Relaxed structures: amorphous Ca68Zr20Cu12

A learned potential made each cell by melting and quenching, and DFT then relaxed it at 0 K.

A cell of the glass, with its volume free (68 Ca, 12 Cu and 20 Zr atoms), relaxed in r2SCAN:
100
Lattice="15.1376 0 0 0 15.1376 0 0 0 15.1376" pbc="T T T"
Ca 6.118 0.081 0.181
Ca 12.216 3.569 0.18
Ca 6.453 4.184 0.251
Ca 10.801 9.986 0.372
Ca 3.839 7.813 0.479
Ca 1.499 10.856 0.459
Ca 12.966 7.188 0.673
Ca 3.29 2.137 0.908
Ca 5.509 11.446 0.89
Ca 0.913 4.96 1.088
Cu 13.279 1.177 1.217
Ca 7.408 7.723 1.258
Ca 0.415 14.414 1.652
Ca 9.029 1.862 1.766
Ca 11.645 14.092 2.042
Ca 9.908 5.209 2.427
Ca 13.621 10.955 2.467
Zr 14.942 2.32 2.979
Ca 0.678 8.03 3.061
Ca 4.076 14.282 3.07
Cu 7.243 4.179 3.206
Zr 13.247 4.711 3.285
Ca 4.399 5.289 3.256
Ca 8.375 10.641 3.251
Ca 7.969 14.1 3.439
Zr 11.909 2.113 3.537
Zr 5.816 1.949 3.646
Zr 2.624 2.308 4.103
Ca 11.304 8.182 4.098
Ca 4.77 9.243 4.206
Ca 1.889 11.833 4.237
Cu 1.698 15.06 4.632
Zr 0.954 4.692 4.659
Ca 7.662 6.558 4.895
Ca 14.029 14.664 4.983
Zr 8.721 2.837 5.092
Ca 11.231 11.867 5.279
Zr 11.205 4.54 5.543
Zr 13.726 6.382 5.639
Zr 13.777 2.969 5.715
Cu 8.495 12.742 6.015
Zr 6.975 0.504 6.129
Zr 4.01 0.883 6.131
Zr 6.204 3.4 6.197
Ca 14.552 10.113 6.23
Zr 3.426 4.215 6.29
Ca 2.108 7.349 6.348
Ca 5.424 12.658 6.291
Ca 10.562 0.127 6.421
Cu 10.374 7.044 6.546
Ca 8.34 9.81 6.838
Zr 1.338 2.21 6.907
Ca 1.427 13.877 7.394
Cu 10.789 2.866 7.609
Zr 0.172 4.818 7.609
Ca 8.744 5.085 7.856
Cu 10.12 12.242 7.928
Ca 2.871 10.345 7.99
Ca 11.616 9.254 8.094
Ca 5.429 6.57 8.155
Zr 8.279 1.918 8.349
Zr 7.955 13.739 8.414
Cu 2.69 5.314 8.635
Ca 12.161 5.623 8.572
Zr 4.667 3.018 8.655
Zr 5.611 0.218 8.768
Ca 13.393 1.862 8.837
Ca 13.015 12.762 8.772
Cu 2.933 0.828 8.927
Ca 14.902 7.745 9.281
Ca 6.288 10.41 9.754
Ca 3.617 13.171 10.153
Ca 1.545 3.268 10.313
Ca 9.077 7.652 10.291
Ca 10.253 15.013 10.394
Cu 7.402 1.038 10.649
Cu 4.215 4.886 10.574
Ca 2.923 7.508 10.551
Ca 10.621 3.424 10.822
Ca 10.001 11.463 10.79
Ca 6.989 4 10.946
Ca 0.575 10.985 11.05
Ca 0.433 14.868 10.979
Ca 4.471 1.558 11.886
Ca 6.782 13.54 11.87
Ca 13.884 5.055 12.115
Ca 12.384 8.82 12.19
Ca 5.953 6.975 12.46
Ca 4.002 10.345 12.721
Ca 8.599 1.762 13.266
Ca 3.096 4.827 13.256
Ca 7.837 9.906 13.348
Ca 12.177 0.564 13.477
Ca 0.703 8.002 13.531
Ca 9.708 6.037 13.632
Ca 13.434 12.352 13.761
Ca 2.832 13.844 13.868
Ca 0.303 1.936 14.064
Ca 9.258 13.238 14.598
Cu 13.827 9.738 14.852

A cell of the glass, with its volume free (68 Ca, 12 Cu and 20 Zr atoms), relaxed in r2SCAN:
100
Lattice="15.1586 0 0 0 15.1586 0 0 0 15.1586" pbc="T T T"
Ca 1.655 7.152 0.013
Ca 2.878 13.231 0.28
Ca 14.536 3.998 0.372
Ca 15.038 11.482 0.367
Ca 5.95 7.438 0.577
Ca 3.861 3.819 0.744
Ca 9.812 13.237 0.676
Ca 10.825 2.52 0.879
Ca 6.464 11.337 0.87
Ca 13.795 15.106 1.089
Ca 9.975 9.443 1.181
Ca 3.348 9.707 2.381
Ca 7.395 1.932 2.649
Ca 1.765 1.198 2.671
Ca 8.481 5.637 2.684
Ca 12.282 5.889 2.835
Ca 14.611 8.879 2.883
Ca 12.413 11.938 2.899
Ca 5.084 14.178 3.104
Ca 1.089 5.465 3.729
Ca 4.732 6.017 3.863
Ca 0.935 12.697 3.863
Ca 10.792 15.025 3.935
Ca 7.044 8.837 4.012
Ca 13.647 2.277 4.088
Ca 8.516 12.154 4.128
Ca 4.323 2.526 4.73
Ca 11.195 9.015 4.778
Ca 10.003 3.163 4.975
Cu 4.058 8.557 5.224
Zr 1.628 9.657 5.505
Ca 4.821 11.38 5.465
Zr 14.57 7.675 6.006
Zr 14.126 10.633 6.139
Ca 2.92 14.671 6.199
Cu 3.861 4.857 6.342
Ca 7.325 15.073 6.27
Ca 12.834 5.019 6.461
Ca 9.326 6.595 6.509
Ca 1.221 3.388 6.727
Ca 11.295 12.232 6.781
Ca 6.776 3.736 6.896
Zr 2.163 6.976 6.855
Ca 14.512 14.707 7.004
Ca 5.588 7.208 7.356
Ca 8.242 10.064 7.628
Zr 1.459 11.886 7.564
Ca 11.037 0.555 7.731
Zr 12.544 8.293 7.922
Zr 3.362 9.692 8.014
Zr 0.332 9.166 8.565
Ca 4.575 1.114 8.685
Ca 10.064 3.894 8.729
Ca 4.938 12.607 8.908
Zr 15.02 6.303 9.035
Zr 13.978 11.904 9.01
Ca 3.558 4.602 9.178
Cu 2.102 13.812 9.224
Cu 12.334 5.854 9.251
Ca 13.376 2.94 9.413
Ca 8.873 13.101 9.466
Cu 13.477 0.007 9.748
Zr 2.727 7.696 9.809
Zr 11.382 10.487 9.84
Ca 1.284 1.308 9.958
Ca 9.973 7.424 10.234
Ca 7.833 1.339 10.263
Ca 5.901 9.27 10.376
Cu 11.128 0.943 10.512
Zr 1.727 10.892 10.536
Ca 7.036 5.251 10.581
Zr 13.275 8.4 10.712
Cu 8.817 10.475 10.805
Zr 12 13.225 10.869
Zr 0.011 13.608 11.198
Zr 0.731 8.017 11.753
Ca 3.478 13.873 11.91
Ca 1.262 4.536 12.005
Zr 13.87 10.994 12.037
Ca 13.083 5.553 12.145
Ca 4.657 2.557 12.164
Ca 10.274 3.37 12.157
Ca 7.07 12.316 12.461
Ca 13.414 1.254 12.605
Ca 4.29 6.435 12.641
Cu 11.226 8.573 12.567
Zr 10.74 11.16 12.817
Ca 9.808 15.004 12.899
Cu 1.318 11.979 13.017
Ca 8.139 8.759 13.13
Ca 3.718 10.092 13.342
Cu 0.868 9.685 13.694
Zr 12.765 13.251 13.735
Cu 0.209 13.982 13.888
Ca 1.649 1.28 13.989
Ca 7.354 4.015 14.386
Ca 10.358 6.265 14.491
Ca 13.354 8.431 14.452
Ca 6.119 0.184 14.673
Cu 12.153 11.116 15.141

A cell of the glass, with its volume free (68 Ca, 12 Cu and 20 Zr atoms), relaxed in r2SCAN:
100
Lattice="15.1952 0 0 0 15.1952 0 0 0 15.1952" pbc="T T T"
Zr 9.025 0.986 0.119
Ca 12.059 2.68 0.194
Ca 8.928 4.876 0.305
Zr 8.415 13.142 0.34
Ca 15.186 5.179 0.376
Zr 4.914 10.861 0.448
Zr 2.483 0.229 0.746
Cu 7.105 2.682 0.673
Ca 2.453 8.386 0.661
Cu 2.351 3.218 0.9
Ca 11.506 7.761 0.858
Zr 4.801 1.776 1.233
Zr 5.425 13.612 1.19
Ca 6.637 7.945 1.38
Ca 14.482 10.808 1.414
Zr 15.134 1.913 1.502
Cu 7.329 10.943 1.613
Zr 2.669 12.43 1.827
Ca 10.772 11.744 2.037
Cu 9.24 9.201 2.112
Cu 9.636 14.588 2.196
Cu 4.417 9.35 2.629
Ca 12.405 15.037 2.603
Zr 7.138 0.323 2.666
Zr 0.666 14.492 2.744
Cu 7.811 12.905 3.006
Ca 9.621 2.379 3.118
Cu 0.304 4.064 3.094
Ca 2.839 5.554 3.157
Ca 6.242 3.92 3.331
Ca 12.602 4.456 3.3
Zr 2.159 2.06 3.364
Ca 14.652 7.281 3.418
Zr 4.151 15.018 3.521
Zr 5.007 11.755 3.622
Ca 9.282 6.515 3.893
Ca 1.976 9.772 4.062
Ca 11.651 9.218 4.416
Ca 8.06 10.37 4.413
Ca 14.05 12.199 4.79
Zr 2.272 13.044 4.78
Cu 6.354 13.763 4.771
Ca 14.376 1.521 4.886
Ca 5.529 7.799 4.874
Ca 9.75 13.931 5.103
Cu 1.961 0.382 5.384
Ca 7.086 1.189 5.99
Ca 0.214 4.628 6.133
Ca 3.716 2.987 6.277
Ca 10.686 2.641 6.583
Ca 12.101 6.282 6.737
Ca 3.918 10.552 6.835
Ca 7.135 5.134 6.956
Ca 14.834 9.051 6.996
Ca 4.261 14.335 7.006
Ca 2.965 6.707 7.326
Ca 9.094 8.405 7.447
Ca 7.209 12.271 7.389
Ca 12.955 14.585 7.503
Ca 11.427 11.213 7.8
Ca 1.02 12.474 7.937
Ca 1.024 0.982 8.025
Cu 6.736 14.961 8.539
Ca 9.699 14.533 9.146
Ca 6.011 8.604 9.153
Ca 7.873 2.366 9.31
Ca 13.073 2.896 9.385
Ca 9.97 5.233 9.621
Ca 4.48 1.437 9.805
Ca 1.643 3.994 9.827
Ca 14.258 6.66 9.909
Ca 2.172 8.976 10.109
Ca 5.105 5.248 10.433
Ca 4.414 12.289 10.456
Ca 14.165 11.014 10.551
Ca 8.392 11.19 10.775
Ca 11.168 8.633 10.873
Zr 6.926 14.572 11.101
Ca 1.553 14.504 11.409
Ca 12.755 14.455 11.356
Cu 4.549 14.923 12.114
Ca 10.329 1.868 12.154
Ca 8.035 6.784 12.289
Ca 2.122 6.188 12.665
Ca 6.986 2.957 12.811
Ca 12.004 5.362 12.801
Ca 5.004 8.983 12.819
Ca 14.763 2.41 12.917
Zr 9.065 13.941 12.859
Ca 3.268 2.207 13.259
Ca 14.261 8.381 13.428
Ca 1.667 10.978 13.371
Zr 6.43 12.432 13.36
Ca 11.812 11.545 13.545
Zr 3.713 13.356 14.044
Zr 6.373 0.08 14.162
Ca 8.652 9.882 14.359
Ca 14.785 14.086 14.69
Zr 11.241 14.637 14.678
Ca 4.883 5.051 15.034

A cell of the glass, with its volume free (68 Ca, 12 Cu and 20 Zr atoms), relaxed in r2SCAN:
100
Lattice="15.2028 0 0 0 15.2028 0 0 0 15.2028" pbc="T T T"
Ca 10.153 5.175 0.061
Ca 0.973 9.303 0.13
Cu 9.867 9.261 0.05
Zr 3.45 12.115 0.093
Zr 5.176 14.779 0.222
Ca 8.095 1.91 0.71
Cu 5.289 2.278 0.683
Cu 1.047 3.154 0.655
Zr 4.068 7.633 0.666
Cu 4.986 10.036 0.686
Ca 14.69 5.802 0.948
Zr 0.724 12.687 1.013
Ca 7.491 8.017 1.123
Ca 10.35 14.378 1.085
Ca 12.77 2.531 1.25
Cu 7.553 13.756 1.24
Ca 12.849 11.104 1.35
Zr 0.455 0.572 1.547
Zr 3.079 4.792 1.52
Ca 9.064 11.116 2.141
Zr 3.206 1.678 2.182
Ca 11.084 7.935 2.485
Zr 2.994 10.536 2.547
Zr 5.677 12.151 2.48
Zr 3.215 13.851 2.634
Zr 6.004 0.176 2.915
Zr 5.26 6.148 3.031
Zr 2.546 7.376 3.143
Zr 5.724 3.172 3.215
Zr 0.575 3.009 3.306
Zr 5.227 8.96 3.3
Cu 0.608 5.614 3.515
Ca 13.148 14.567 3.471
Ca 10.108 1.96 3.829
Ca 14.563 8.463 3.862
Ca 12.776 5.031 4.193
Ca 0.291 11.966 4.245
Zr 1.317 0.264 4.363
Zr 3.201 4.278 4.398
Ca 8.452 5.284 4.396
Ca 8.448 13.635 4.491
Ca 8.321 8.91 4.982
Zr 4.081 1.305 5.08
Ca 11.81 11.17 5.076
Cu 5.514 14.08 5.115
Cu 5.746 4.192 5.606
Ca 5.885 11.228 5.698
Cu 1.641 2.588 5.892
Ca 2.582 9.404 5.94
Ca 7.21 1.627 6.121
Ca 13.952 1.98 6.068
Ca 3.011 13.104 6.249
Ca 0.765 5.754 6.266
Ca 5.231 7.016 6.336
Ca 11.246 7.497 6.772
Ca 11.014 14.916 6.869
Ca 10.759 3.618 7.256
Ca 14.384 13.437 7.584
Ca 9.389 11.557 7.715
Ca 3.771 3.854 7.789
Ca 14.416 9.496 7.78
Cu 0.545 3.328 7.984
Ca 2.038 0.744 8.19
Ca 6.058 14.029 8.214
Ca 7.363 4.514 8.337
Ca 13.784 5.547 8.939
Ca 8.074 8.149 8.885
Ca 5.076 10.196 9.073
Ca 2.49 7.399 9.223
Ca 9.076 1.084 9.679
Ca 13.347 1.89 9.759
Ca 1.745 11.421 9.951
Ca 11.483 9.44 10.357
Ca 1.454 3.817 10.638
Ca 10.4 5.583 10.573
Ca 11.768 13.547 10.579
Ca 5.198 1.748 10.691
Ca 7.906 11.668 10.906
Ca 5.283 6.034 11.235
Ca 0.719 14.631 11.434
Ca 15.046 8.038 11.491
Ca 4.341 13.495 12.1
Ca 7.974 3.523 12.346
Ca 13.274 4.959 12.723
Ca 14.296 11.321 12.665
Ca 8.405 8.078 12.813
Ca 3.889 9.535 12.805
Ca 11.189 1.707 13.027
Ca 7.993 14.754 13.063
Cu 1.624 12.44 13.344
Cu 6.039 1.646 13.642
Ca 15.05 2.16 13.598
Ca 2.054 5.976 13.583
Ca 10.545 11.6 13.63
Ca 3.352 2.607 13.824
Ca 12.237 8.225 14.037
Ca 6.945 11.447 14.493
Ca 13.556 14.262 14.458
Zr 2.216 14.762 14.788
Ca 5.991 4.933 14.969

A cell of the glass, with its volume free (68 Ca, 12 Cu and 20 Zr atoms), relaxed in r2SCAN:
100
Lattice="15.2116 0 0 0 15.2116 0 0 0 15.2116" pbc="T T T"
Zr 8.164 0.219 0.117
Zr 2.683 1.545 0.065
Zr 9.516 12.354 0.072
Zr 0.541 14.966 0.093
Ca 11.404 8.83 0.224
Ca 12.961 12.354 0.352
Ca 7.522 9.552 0.638
Cu 3.144 14.085 0.847
Ca 2.229 5.382 0.889
Ca 1.249 11.812 1.024
Ca 13.32 5.48 1.374
Ca 8.079 3.533 1.64
Cu 10.49 13.893 1.822
Ca 12.84 0.418 1.88
Zr 5.503 15.199 2.001
Cu 9.783 0.991 2.235
Zr 4.625 12.42 2.32
Zr 7.816 13.365 2.579
Ca 0.291 2.763 2.665
Ca 5.816 6.73 2.827
Ca 4.384 3.101 3.08
Ca 14.059 8.981 3.109
Ca 10.173 7.063 3.277
Ca 2.863 9.451 3.309
Ca 10.466 11.066 3.25
Ca 2.288 14.767 3.62
Ca 11.193 3.223 3.918
Ca 6.603 10.319 3.921
Ca 7.667 1.196 4.344
Ca 2.235 6.101 4.445
Ca 14.287 12.59 4.376
Cu 5.785 13.702 4.353
Ca 10.66 14.5 4.551
Ca 13.944 5.823 5.234
Ca 7.915 4.832 5.343
Ca 13.682 0.966 5.71
Ca 1.56 2.722 6.048
Ca 4.05 11.881 6.129
Ca 12.323 9.527 6.285
Ca 7.919 12.795 6.255
Ca 4.89 0.37 6.508
Ca 8.659 8.683 6.453
Ca 0.843 9.487 6.491
Ca 4.86 7.924 6.618
Ca 4.773 4.105 6.819
Ca 10.89 5.897 7.285
Ca 9.987 1.876 7.461
Ca 1.101 14.132 7.578
Ca 12.056 13.357 7.674
Ca 1.624 6.01 8.15
Ca 13.56 3.639 8.224
Ca 7.438 5.889 8.882
Ca 6.885 10.497 9.166
Ca 2.362 1.873 9.444
Ca 13.739 7.606 9.37
Ca 10.648 10.468 9.359
Ca 3.146 9.66 9.555
Ca 14.806 11.595 9.662
Ca 8.603 14.105 9.683
Ca 6.737 2.25 9.877
Ca 4.347 13.788 9.857
Ca 13.575 0.486 10.255
Ca 4.228 4.963 10.501
Ca 10.051 7.229 10.777
Cu 1.495 14.18 10.767
Ca 10.499 3.544 10.942
Ca 0.056 4.092 11.249
Cu 7.363 5.027 11.727
Ca 6.129 7.884 11.802
Ca 11.576 12.991 12.028
Ca 1.82 7.095 12.204
Zr 4.024 1.272 12.27
Cu 5.524 3.378 12.391
Ca 13.177 9.72 12.41
Ca 5.4 11.514 12.437
Zr 9.69 0.6 12.542
Cu 13.038 2.678 12.493
Zr 6.642 0.051 12.587
Zr 0.983 1.015 12.573
Ca 9.109 10.052 12.704
Zr 14.915 13.451 12.715
Ca 1.684 10.795 12.764
Zr 8.43 13.216 12.869
Ca 12.793 5.858 13.01
Zr 2.599 3.649 13.232
Zr 7.902 2.785 13.281
Zr 2.723 13.879 13.263
Zr 13.272 0.333 13.696
Cu 0.264 5.378 14.035
Ca 9.028 6.154 14.202
Ca 5.467 5.458 14.363
Zr 14.946 2.818 14.514
Cu 4.896 14.832 14.514
Cu 10.849 14.617 14.659
Ca 11.103 2.701 14.871
Cu 3.873 11.979 14.865
Zr 5.564 2.122 14.99
Ca 0.11 8.229 15.141
Ca 4.011 9.063 15.087
Zr 6.493 12.857 15.209

A cell of the glass, with its volume free (68 Ca, 12 Cu and 20 Zr atoms), relaxed in r2SCAN:
100
Lattice="15.1679 0 0 0 15.1679 0 0 0 15.1679" pbc="T T T"
Ca 2.203 2.06 0.017
Zr 8.144 12.338 0.042
Zr 11.159 2.303 0.257
Cu 12.991 11.995 0.295
Ca 1.567 10.227 0.43
Zr 11.112 5.033 0.57
Zr 8.234 9.618 0.593
Ca 7.742 6.235 0.855
Cu 0.177 7.499 0.934
Zr 13.389 9.427 0.899
Cu 8.878 3.446 1.3
Ca 12.056 14.482 1.253
Zr 10.661 8.302 1.516
Cu 6.437 13.886 1.452
Zr 10.767 11.264 1.822
Ca 4.041 7.815 1.92
Ca 3.48 13.898 1.93
Ca 6.599 1.638 2.349
Ca 0.972 4.827 2.414
Zr 12.873 6.637 2.372
Zr 12.953 3.643 2.554
Ca 15.059 0.846 2.658
Cu 6.864 8.181 2.789
Ca 6.208 11.183 2.832
Ca 14.353 12.053 3.058
Cu 12.26 9.518 3.428
Ca 8.798 13.577 3.382
Ca 10.133 1.79 3.532
Ca 9.922 5.33 3.617
Ca 6.091 5.307 3.761
Ca 3.425 2.336 3.855
Ca 0.216 8.3 3.944
Ca 9.07 9.286 4.24
Ca 2.861 10.951 4.388
Cu 13.842 5.416 4.607
Ca 5.521 14.448 5.092
Ca 1.67 14.43 5.385
Ca 2.867 5.776 5.525
Ca 5.589 8.549 5.554
Ca 11.352 11.658 5.562
Ca 12.851 15.037 5.553
Ca 0.025 2.917 5.668
Ca 12.185 7.789 5.799
Ca 6.938 2.745 6.03
Ca 11.727 3.677 6.416
Ca 7.371 11.678 6.743
Ca 8.619 6.508 6.878
Ca 14.986 11.308 6.852
Ca 9.317 15.047 7.086
Ca 14.993 6.183 7.385
Ca 3.127 2.462 7.786
Ca 2.604 8.808 7.896
Ca 3.676 12.415 7.862
Ca 5.371 5.708 8.26
Ca 0.016 15.066 8.545
Ca 10.169 9.51 8.773
Ca 5.924 0.22 8.888
Ca 8.654 3.41 9.135
Ca 11.806 5.816 9.504
Ca 12.32 12.562 9.478
Ca 14.634 3.337 9.62
Ca 6.078 9.395 9.571
Ca 14.465 8.939 9.82
Ca 11.513 1.315 9.865
Ca 8.619 12.651 10.098
Ca 2.297 5.568 10.481
Ca 8.392 6.738 10.681
Ca 1.261 12.422 10.727
Ca 5.49 3.448 11.305
Ca 5.134 12.534 11.284
Ca 2.48 0.97 11.423
Cu 10.616 10.828 11.515
Ca 8.322 0.673 11.661
Zr 11.895 8.538 11.775
Ca 2.683 9.28 11.829
Zr 14.245 6.119 11.958
Cu 10.929 5.966 12.196
Ca 13.822 0.351 12.295
Zr 8.115 10.368 12.679
Zr 0.248 3.458 12.811
Cu 3.004 3.597 12.789
Ca 13.722 11.315 12.778
Zr 12.386 3.763 12.873
Cu 7.518 13.189 12.856
Cu 10.986 1.315 12.978
Ca 5.799 7.502 13.122
Ca 10.739 13.412 13.128
Ca 8.93 3.921 13.283
Zr 14.788 8.319 13.482
Zr 9.335 7.714 13.59
Ca 5.33 15.057 13.978
Ca 2.241 6.123 14.122
Zr 10.837 10.171 14.233
Zr 12.165 7.206 14.278
Ca 5.16 11.09 14.564
Ca 0.538 13.749 14.745
Zr 14.007 2.272 15.041
Ca 5.254 3.888 14.975
Zr 14.216 5.259 14.981
Ca 8.655 0.406 15.143
